Relaxed structures: P42/mnm Bi2MgO6(110) on Fm-3m NaCl(110)

1 cell of Bi2MgO6(110) on 3 of NaCl(110), with [1-10] along [1-1-2]; the film is strained by −0.4% and −1.5% in the plane and +0.8% along its normal. The learned potential PET-MAD placed the film on the substrate, for up to three pairs of terminations. DFT then relaxed up to 6 Å on each side of the interface, with the rest of the substrate held and the rest of the film rigid, and the same atoms of each slab alone.

The interface (28 Bi, 30 Cl, 14 Mg, 30 Na and 84 O atoms), relaxed in r2SCAN+rVV10:
186
Lattice="3.9255 5.5514 0 -7.8509 5.5514 0 0 0 57.6" pbc="T T F"
Cl -5.883 5.551 7.186
Cl -1.958 5.551 7.186
Cl 1.968 5.551 7.186
Na -1.967 2.779 7.386
Na 1.958 2.779 7.386
Na -1.967 8.33 7.386
Na -7.845 5.554 9.104
Na -3.919 5.554 9.104
Na 0.006 5.554 9.104
Cl -3.927 2.776 9.199
Cl -0.001 2.776 9.199
Cl -3.927 8.328 9.199
Cl -5.887 5.551 11.125
Cl -1.962 5.551 11.125
Cl 1.964 5.551 11.125
Na -1.966 2.776 11.172
Na 1.959 2.776 11.172
Na -1.966 8.328 11.172
Na 0 0 13.107
Cl -3.925 2.776 13.107
Cl 0 2.776 13.107
Na -3.926 5.551 13.107
Na 0 5.551 13.107
Cl -3.926 8.327 13.107
Na -1.963 2.776 15.07
Na 1.963 2.776 15.07
Cl -5.888 5.551 15.07
Cl -1.963 5.551 15.07
Cl 1.963 5.551 15.07
Na -1.963 8.327 15.07
Na 0 0 17.032
Cl -3.925 2.776 17.032
Cl 0 2.776 17.032
Na -3.926 5.551 17.032
Na 0 5.551 17.032
Cl -3.926 8.327 17.032
Na -1.963 2.776 18.995
Na 1.963 2.776 18.995
Cl -5.888 5.551 18.995
Cl -1.963 5.551 18.995
Cl 1.963 5.551 18.995
Na -1.963 8.327 18.995
Cl -0.057 2.778 20.818
Na -0.034 5.537 21.007
Na -7.828 5.561 21.044
Na -3.87 5.554 21.01
Cl -3.857 8.33 21.011
Cl -0.037 8.321 21.043
Na 1.856 2.785 22.645
Na -1.952 2.637 22.818
Cl 1.91 5.461 22.879
Cl -5.743 5.609 22.92
Na -1.968 8.391 23.038
Cl -1.989 5.579 23.207
Cl -0.01 2.58 24.454
Na 0.172 5.107 25.033
Na -6.155 6.593 25.599
Na -3.175 4.894 25.667
Cl 0.736 7.642 25.714
Cl -2.132 9.463 25.781
O 1.471 3.074 26.963
O -1.198 4.942 26.993
O -3.937 6.678 27.014
O -3.712 4.135 28.147
O -6.455 5.988 28.149
Bi 0.045 3.954 28.245
O -1.113 2.192 28.255
O 1.335 5.655 28.271
Mg -2.516 5.848 28.344
Bi 0.74 7.635 28.334
Bi -5.109 7.674 28.33
O -1.361 7.529 28.375
O -3.956 9.422 28.434
Bi -1.895 9.564 28.363
Mg 3.333 5.808 28.53
O 1.353 3.025 29.666
O -1.23 4.883 29.687
O -3.861 6.682 29.712
O 0.751 7.71 30.43
O -1.813 9.605 30.446
O 3.38 5.866 30.479
O -0.642 2.907 31.817
Mg 1.403 3.07 31.752
O -3.291 4.734 31.827
Bi -1.201 4.916 31.772
O 0.882 5.057 31.784
O -5.921 6.643 31.82
Bi -3.839 6.761 31.792
Bi 2.051 6.785 31.81
O -1.744 6.952 31.781
Mg -0.554 8.621 31.779
O -4.389 8.781 31.754
Bi -3.166 10.468 31.814
O 3.367 5.845 33.145
O 0.728 7.687 33.115
O -1.845 9.553 33.113
O 1.401 3.068 33.864
O -1.238 4.909 33.896
O -3.808 6.78 33.895
O -1.097 2.277 35.228
Bi 0.089 3.999 35.225
O -3.703 4.166 35.223
O 1.32 5.691 35.225
Mg -2.523 5.844 35.224
Mg 3.366 5.845 35.223
O -6.364 5.994 35.223
O -1.343 7.518 35.222
Bi -5.136 7.688 35.223
Bi 0.756 7.689 35.225
O -3.949 9.41 35.222
Bi -1.875 9.548 35.223
O 1.404 3.069 36.584
O -1.235 4.912 36.553
O -3.808 6.778 36.551
O 3.364 5.844 37.302
O 0.725 7.685 37.335
O -1.845 9.556 37.333
O -0.643 2.916 38.664
Mg 1.403 3.07 38.662
O -3.305 4.742 38.661
Bi -1.207 4.913 38.663
O 0.866 5.052 38.666
O -5.912 6.634 38.661
Bi -3.837 6.772 38.661
Bi 2.051 6.775 38.663
O -1.741 6.942 38.661
Mg -0.561 8.62 38.662
O -4.402 8.77 38.661
Bi -3.174 10.463 38.661
O 3.367 5.845 40.022
O 0.728 7.687 39.992
O -1.845 9.553 39.989
O 1.401 3.068 40.741
O -1.238 4.909 40.773
O -3.808 6.78 40.772
O -1.097 2.277 42.105
Bi 0.089 3.999 42.101
O -3.703 4.166 42.1
O 1.32 5.691 42.102
Mg -2.523 5.844 42.1
Mg 3.366 5.845 42.1
O -6.364 5.994 42.099
O -1.343 7.518 42.099
Bi -5.136 7.688 42.1
Bi 0.756 7.689 42.101
O -3.949 9.41 42.099
Bi -1.875 9.548 42.1
O -1.235 4.912 43.43
O -3.808 6.778 43.428
O 1.404 3.069 43.46
O 3.364 5.844 44.179
O 0.725 7.685 44.211
O -1.845 9.556 44.21
O -3.306 4.732 45.518
Bi 2.055 6.768 45.491
O -1.742 6.949 45.529
Mg -0.562 8.617 45.48
Bi -3.177 10.469 45.491
O -0.644 2.892 45.553
Mg 1.401 3.067 45.595
Bi -1.21 4.913 45.561
O 0.884 5.051 45.568
O -5.932 6.633 45.551
Bi -3.838 6.769 45.559
O -4.402 8.791 45.565
O 0.717 7.72 46.839
O -1.83 9.525 46.839
O 3.369 5.849 46.867
O 1.394 3.053 47.726
O -1.223 4.903 47.658
O -3.841 6.753 47.657
Mg 3.36 5.835 48.847
Bi 0.768 7.67 48.867
Bi -1.899 9.549 48.866
Bi 0.074 3.994 49.131
O 1.354 5.714 49.129
Mg -2.532 5.832 49.109
Bi -5.131 7.673 49.13
O -3.939 9.455 49.116
O -1.122 2.21 49.153
O -6.411 5.95 49.157
O -1.323 7.534 49.231
O -3.738 4.127 49.257
O -1.222 4.91 50.318
O -3.828 6.77 50.317
O 1.402 3.062 50.423

The strained slab of P42/mnm Bi2MgO6(110) alone (28 Bi, 14 Mg and 84 O atoms), relaxed in r2SCAN+rVV10:
126
Lattice="3.9255 5.5514 0 -7.8509 5.5514 0 0 0 38.4" pbc="T T F"
O 1.404 3.08 7.419
O -1.229 4.945 7.557
O -3.809 6.772 7.557
O -1.119 2.236 8.733
Bi 0.076 4.015 8.712
O -3.728 4.15 8.658
O -6.402 5.971 8.732
O -1.319 7.555 8.667
Bi -5.122 7.691 8.711
O 1.357 5.733 8.751
Mg -2.524 5.852 8.79
O -3.93 9.471 8.752
Mg 3.366 5.855 9.007
Bi 0.772 7.687 8.993
Bi -1.892 9.57 8.993
O 1.399 3.073 10.121
O -1.212 4.922 10.221
O -3.838 6.779 10.221
O 3.369 5.859 10.992
O 0.721 7.731 11.022
O -1.834 9.539 11.022
Mg 1.404 3.081 12.245
O -0.642 2.905 12.318
O -3.303 4.748 12.347
Bi -1.208 4.927 12.299
O 0.888 5.067 12.315
O -5.929 6.647 12.319
Bi -3.835 6.785 12.298
O -1.738 6.965 12.341
O -4.398 8.809 12.312
Bi 2.058 6.782 12.367
Mg -0.558 8.632 12.381
Bi -3.174 10.484 12.366
O 3.37 5.859 13.683
O 0.73 7.702 13.653
O -1.842 9.568 13.651
O 1.404 3.083 14.402
O -1.236 4.923 14.434
O -3.805 6.794 14.433
O -1.094 2.291 15.766
Bi 0.091 4.013 15.763
O -3.701 4.18 15.761
O 1.323 5.705 15.763
Mg -2.521 5.859 15.762
Mg 3.369 5.86 15.761
O -6.362 6.009 15.761
O -1.34 7.532 15.76
Bi -5.134 7.702 15.761
Bi 0.758 7.703 15.763
O -3.947 9.424 15.761
Bi -1.872 9.562 15.761
O 1.407 3.084 17.122
O -1.233 4.926 17.091
O -3.805 6.792 17.089
O 3.367 5.858 17.84
O 0.727 7.699 17.873
O -1.842 9.57 17.871
O -0.64 2.93 19.202
Mg 1.406 3.084 19.2
O -3.303 4.757 19.199
Bi -1.205 4.927 19.201
O 0.869 5.067 19.204
O -5.909 6.648 19.199
Bi -3.835 6.786 19.199
Bi 2.054 6.789 19.201
O -1.738 6.956 19.2
Mg -0.558 8.634 19.2
O -4.399 8.784 19.199
Bi -3.171 10.478 19.199
O 0.73 7.702 20.53
O -1.842 9.568 20.527
O 3.37 5.859 20.56
O 1.404 3.083 21.279
O -1.236 4.923 21.311
O -3.805 6.794 21.31
O -1.094 2.291 22.643
Bi 0.091 4.013 22.639
O -3.701 4.18 22.638
O 1.323 5.705 22.64
Mg -2.521 5.859 22.639
Mg 3.369 5.86 22.638
O -6.362 6.009 22.638
O -1.34 7.532 22.637
Bi -5.134 7.702 22.638
Bi 0.758 7.703 22.64
O -3.947 9.424 22.637
Bi -1.872 9.562 22.638
O 1.407 3.084 23.998
O -1.233 4.926 23.968
O -3.805 6.792 23.966
O 3.367 5.858 24.717
O 0.727 7.699 24.749
O -1.842 9.57 24.748
Bi 2.058 6.783 26.029
Mg -0.56 8.632 26.018
Bi -3.174 10.483 26.029
O -0.641 2.906 26.091
Mg 1.404 3.081 26.133
O -3.303 4.746 26.056
Bi -1.207 4.927 26.099
O 0.887 5.065 26.106
O -5.929 6.647 26.089
Bi -3.836 6.783 26.097
O -1.74 6.964 26.067
O -4.399 8.806 26.103
O 3.372 5.863 27.405
O 0.719 7.734 27.377
O -1.827 9.54 27.377
O -1.221 4.917 28.196
O -3.839 6.767 28.195
O 1.397 3.067 28.265
Mg 3.363 5.85 29.385
Bi 0.77 7.684 29.405
Bi -1.896 9.564 29.404
Mg -2.529 5.846 29.647
O -1.119 2.225 29.691
Bi 0.077 4.008 29.669
O 1.357 5.728 29.667
O -6.409 5.964 29.695
Bi -5.128 7.687 29.668
O -3.936 9.469 29.654
O -3.736 4.141 29.795
O -1.321 7.548 29.769
O -1.22 4.924 30.856
O -3.825 6.785 30.855
O 1.404 3.077 30.961
